Relaxed point defects in SN2Ca4 (Pnma)

Each is one defect in a periodic cell, named by the atoms that it adds and removes. Nearby atoms may have rearranged, and its site needn't be the most stable one. Unless it was free, the lattice is the bulk crystal's, which may come from another functional.

One N vacancy (Ca48N23S12, net moment 1 μB), relaxed in r2SCAN:
83
Lattice="10.9262 0 0 0 11.023 0 10.9262 11.023 12.9492" pbc="T T T"
Ca 6.796 0.919 0.321
Ca 6.781 4.596 0.265
Ca 6.781 8.264 0.265
Ca 10.126 0.919 0.943
Ca 10.117 4.587 0.95
Ca 10.117 8.273 0.95
N 11.715 2.754 1.395
N 4.629 4.598 1.37
N 11.714 6.43 1.411
N 4.629 8.262 1.37
N 11.715 10.107 1.395
N 4.628 11.942 1.389
S 8.149 6.43 2.044
S 8.159 2.76 2.07
Ca 2.278 4.592 2.109
Ca 2.278 8.268 2.109
S 8.159 10.101 2.07
Ca 2.28 11.942 2.118
Ca 5.241 2.77 2.767
Ca 5.236 6.43 2.775
Ca 5.241 10.09 2.767
Ca 10.704 6.43 3.689
Ca 10.707 10.106 3.696
Ca 10.707 13.777 3.696
Ca 7.743 4.599 4.344
Ca 7.743 8.261 4.344
S 13.595 6.43 4.427
S 13.592 10.089 4.387
Ca 7.752 11.942 4.358
S 13.592 13.794 4.387
N 10.081 4.596 5.099
N 6.246 6.43 5.057
N 10.081 8.264 5.099
N 6.234 10.11 5.065
N 10.087 11.942 5.103
N 6.234 13.774 5.065
Ca 4.645 11.942 5.418
Ca 15.545 8.267 5.507
Ca 15.545 15.616 5.507
Ca 12.218 8.264 6.217
Ca 12.266 11.942 6.229
Ca 12.218 15.62 6.217
Ca 9.611 6.43 6.713
Ca 9.627 10.111 6.726
Ca 9.627 13.772 6.726
Ca 17.182 6.43 7.423
Ca 6.334 9.997 7.402
Ca 6.334 13.886 7.402
N 11.759 17.453 7.839
N 15.586 8.264 7.871
N 11.723 10.066 7.864
N 11.723 13.817 7.864
N 15.586 15.62 7.871
S 8.243 8.252 8.52
S 8.215 11.942 8.501
S 8.243 15.631 8.52
Ca 14.041 10.026 8.611
Ca 14.041 13.857 8.611
Ca 14.1 17.453 8.599
Ca 11.155 11.942 9.241
Ca 11.113 8.248 9.252
Ca 11.113 15.635 9.252
Ca 16.609 15.585 10.182
Ca 16.609 19.322 10.182
Ca 16.705 11.942 10.292
Ca 19.591 10.102 10.844
Ca 19.591 13.781 10.844
Ca 19.557 17.453 10.839
S 13.755 11.942 10.871
S 13.708 15.62 10.915
S 13.708 19.287 10.915
N 10.154 11.942 11.523
N 10.13 15.619 11.538
N 10.13 19.288 11.538
N 17.218 17.453 11.568
N 17.272 10.106 11.659
N 17.272 13.777 11.659
Ca 11.752 13.777 11.987
Ca 11.734 17.453 12.002
Ca 11.752 21.129 11.987
Ca 15.097 13.777 12.708
Ca 15.09 17.453 12.694
Ca 15.097 21.13 12.708
